Relaxed surfaces of Bi4Ir6O19 (I23)

Miller indices refer to the conventional cell with roughly a = 9.1 Å. A slab's termination, or an adsorbate's site, needn't be the most stable one. Unless it was free, the lattice is the bulk crystal's, which may come from another functional.

A (110) slab (8 Bi, 12 Ir and 38 O atoms, net moment 3.8 μB), relaxed in r2SCAN with the first 29 atoms held:
58
Lattice="7.7895 0 0 -2.5938 7.3449 0 0 0 26.5559" pbc="T T F"
O 7.338 0.332 5.54
Ir -1.814 6.614 6.336
O 2.385 0.084 6.641
Ir 5.927 1.248 6.564
O 5.623 4.932 6.875
O 2.445 7.072 6.992
O -0.653 2.585 7.08
O 0.852 4.769 7.155
O 4.49 2.322 7.25
Bi 1.821 2.805 7.298
Ir 0.889 6.611 8.091
Ir -0.849 4.26 8.179
O 2.968 3.541 8.935
O 3.177 0.876 9.125
O -0.754 6.051 9.094
Ir 4.506 2.292 9.187
O 5.558 3.879 9.421
O 0.335 3.443 9.518
O 6.168 1.117 9.566
Bi 4.216 6.387 9.566
O 1.942 5.967 9.663
Ir 1.84 4.209 10.451
O 4.541 2.172 11.074
Bi -0.788 2.239 11.391
O 1.707 2.388 11.395
O 3.512 4.94 11.395
O -2.582 7.336 11.395
Bi -0.197 7.331 11.399
O 0.56 4.988 11.717
Ir 3.397 3.113 12.338
O 5.037 3.77 13.118
O 3.184 1.427 13.246
O 6.181 1.202 13.499
O -0.863 6.223 13.511
Bi 4.496 6.217 13.472
O 1.99 6.524 13.47
Ir 0.83 4.985 13.617
O -0.157 3.337 13.688
O 2.451 3.969 13.814
Ir 4.469 0.747 14.565
Ir 6.014 2.933 14.599
O -2.303 7.295 15.398
O 5.634 4.673 15.493
O 4.379 2.421 15.631
Ir -0.762 6.12 15.609
O 0.944 4.989 15.67
O 2.973 0.339 15.757
Bi 1.875 2.591 15.922
O 3.04 7.13 15.865
O -0.645 2.454 16.149
Ir 7.083 0.709 17.003
O 2.865 3.965 17.323
O -0.807 5.734 17.435
Bi 2.031 5.955 17.432
O 0.944 1.218 17.604
Bi 5.165 4.291 17.597
O 4.25 6.175 17.884
O 5.798 1.198 18.101

A (110) slab with O added as an adsorbate (8 Bi, 12 Ir and 39 O atoms, net moment 3.9 μB), relaxed in r2SCAN with the first 29 atoms held:
59
Lattice="7.7895 0 0 -2.5938 7.3449 0 0 0 26.5559" pbc="T T F"
O 5.76 1.177 5.998
O 4.212 6.163 6.183
O 0.902 1.209 6.46
Bi 5.128 4.279 6.466
O -0.857 5.739 6.641
Bi 1.993 5.944 6.632
O 2.831 3.955 6.734
Ir 7.056 0.685 7.085
O -0.672 2.422 7.957
Bi 1.857 2.577 8.138
O 2.997 7.098 8.207
O 2.934 0.308 8.307
O 4.349 2.408 8.409
O 0.889 4.947 8.382
Ir -0.81 6.093 8.475
O 5.607 4.647 8.566
O -2.339 7.275 8.683
Ir 4.427 0.734 9.481
Ir 5.978 2.926 9.481
O 2.404 3.935 10.223
Ir 0.784 4.955 10.427
O -0.189 3.257 10.462
O 6.108 1.19 10.588
O -0.898 6.145 10.595
O 1.938 6.526 10.614
Bi 4.416 6.215 10.71
O 3.159 1.445 10.784
O 5.003 3.801 10.929
Ir 3.38 3.119 11.717
O 0.536 4.993 12.377
Bi -0.2 7.215 12.613
O -2.53 7.276 12.616
Bi 6.882 2.163 12.665
O 1.762 2.462 12.681
O 3.472 5.018 12.665
O 4.551 2.098 12.91
Ir 1.856 4.214 13.643
O 6.168 1.019 14.477
O 5.711 3.73 14.525
O 2.002 5.967 14.549
Bi 4.249 6.3 14.517
Ir 4.54 2.229 14.835
O 0.528 3.278 14.801
O 3.111 0.909 14.942
O -0.71 5.973 14.962
O 3.096 3.595 15.081
Ir -0.837 4.194 15.914
Ir 0.87 6.654 15.995
Bi 1.858 2.802 16.656
O 4.446 2.335 16.772
O 0.808 4.815 16.926
O -0.666 2.473 16.991
O 2.602 7.087 16.954
O 5.571 4.878 17.136
O 2.312 0.124 17.394
Ir -1.86 6.57 17.643
Ir 5.831 1.311 17.708
O 7.323 0.202 18.543
O 5.263 1.716 19.282

A (110) slab with O2H added as an adsorbate (8 Bi, 1 H, 12 Ir and 40 O atoms, net moment 2.9 μB), relaxed in r2SCAN with the first 29 atoms held:
61
Lattice="7.7895 0 0 -2.5938 7.3449 0 0 0 26.5559" pbc="T T F"
O 5.76 1.177 5.998
O 4.212 6.163 6.183
O 0.902 1.209 6.46
Bi 5.128 4.279 6.466
O -0.857 5.739 6.641
Bi 1.993 5.944 6.632
O 2.831 3.955 6.734
Ir 7.056 0.685 7.085
O -0.672 2.422 7.957
Bi 1.857 2.577 8.138
O 2.997 7.098 8.207
O 2.934 0.308 8.307
O 4.349 2.408 8.409
O 0.889 4.947 8.382
Ir -0.81 6.093 8.475
O 5.607 4.647 8.566
O -2.339 7.275 8.683
Ir 4.427 0.734 9.481
Ir 5.978 2.926 9.481
O 2.404 3.935 10.223
Ir 0.784 4.955 10.427
O -0.189 3.257 10.462
O 6.108 1.19 10.588
O -0.898 6.145 10.595
O 1.938 6.526 10.614
Bi 4.416 6.215 10.71
O 3.159 1.445 10.784
O 5.003 3.801 10.929
Ir 3.38 3.119 11.717
O 0.54 4.997 12.38
Bi -0.192 7.238 12.587
O -2.531 7.272 12.616
Bi 6.862 2.157 12.677
O 1.765 2.456 12.676
O 3.47 5.022 12.669
O 4.546 2.084 12.904
Ir 1.85 4.207 13.648
O 6.153 0.993 14.478
O 5.702 3.7 14.545
Bi 4.256 6.275 14.499
O 1.994 5.946 14.57
Ir 4.523 2.204 14.839
O 0.527 3.271 14.8
O 3.1 0.878 14.941
O -0.734 5.947 15.005
O 3.089 3.577 15.084
Ir -0.835 4.16 15.925
Ir 0.856 6.633 16.015
Bi 1.871 2.792 16.679
O 4.442 2.3 16.76
O -0.64 2.442 16.957
O 0.8 4.798 16.954
O 2.548 7.047 16.997
O 5.574 4.844 17.195
O 2.292 0.111 17.407
Ir 5.867 1.265 17.651
Ir -1.874 6.557 17.689
O 7.302 0.18 18.601
H 4.806 3.652 18.806
O 5.412 1.934 19.328
O 4.412 2.958 19.369

A (110) slab (8 Bi, 12 Ir and 38 O atoms, net moment 3.7 μB), relaxed in r2SCAN with the first 29 atoms held:
58
Lattice="7.7895 0 0 -2.5938 7.3449 0 0 0 26.5559" pbc="T T F"
O 5.76 1.177 5.998
O 4.212 6.163 6.183
O 0.902 1.209 6.46
Bi 5.128 4.279 6.466
O -0.857 5.739 6.641
Bi 1.993 5.944 6.632
O 2.831 3.955 6.734
Ir 7.056 0.685 7.085
O -0.672 2.422 7.957
Bi 1.857 2.577 8.138
O 2.997 7.098 8.207
O 2.934 0.308 8.307
O 4.349 2.408 8.409
O 0.889 4.947 8.382
Ir -0.81 6.093 8.475
O 5.607 4.647 8.566
O -2.339 7.275 8.683
Ir 4.427 0.734 9.481
Ir 5.978 2.926 9.481
O 2.404 3.935 10.223
Ir 0.784 4.955 10.427
O -0.189 3.257 10.462
O 6.108 1.19 10.588
O -0.898 6.145 10.595
O 1.938 6.526 10.614
Bi 4.416 6.215 10.71
O 3.159 1.445 10.784
O 5.003 3.801 10.929
Ir 3.38 3.119 11.717
O 0.557 4.992 12.39
Bi -0.175 7.244 12.56
O -2.513 7.252 12.608
Bi 6.834 2.178 12.67
O 1.768 2.447 12.684
O 3.466 5.015 12.678
O 4.535 2.077 12.899
Ir 1.865 4.185 13.672
O 6.147 0.972 14.43
O 5.711 3.677 14.538
Bi 4.298 6.276 14.467
O 2.024 5.891 14.639
Ir 4.522 2.185 14.841
O 0.545 3.261 14.853
O 3.169 0.814 14.957
O -0.712 5.932 14.986
O 3.089 3.532 15.11
Ir -0.84 4.169 15.935
Ir 0.848 6.567 16.05
Bi 1.824 2.811 16.709
O 4.506 2.266 16.779
O 0.786 4.762 17.046
O -0.694 2.525 17.057
O 5.473 4.876 17.064
O 2.332 7.067 17.199
O 2.254 0.044 17.41
Ir 5.89 1.199 17.543
Ir -1.932 6.535 17.659
O 7.276 0.231 18.56
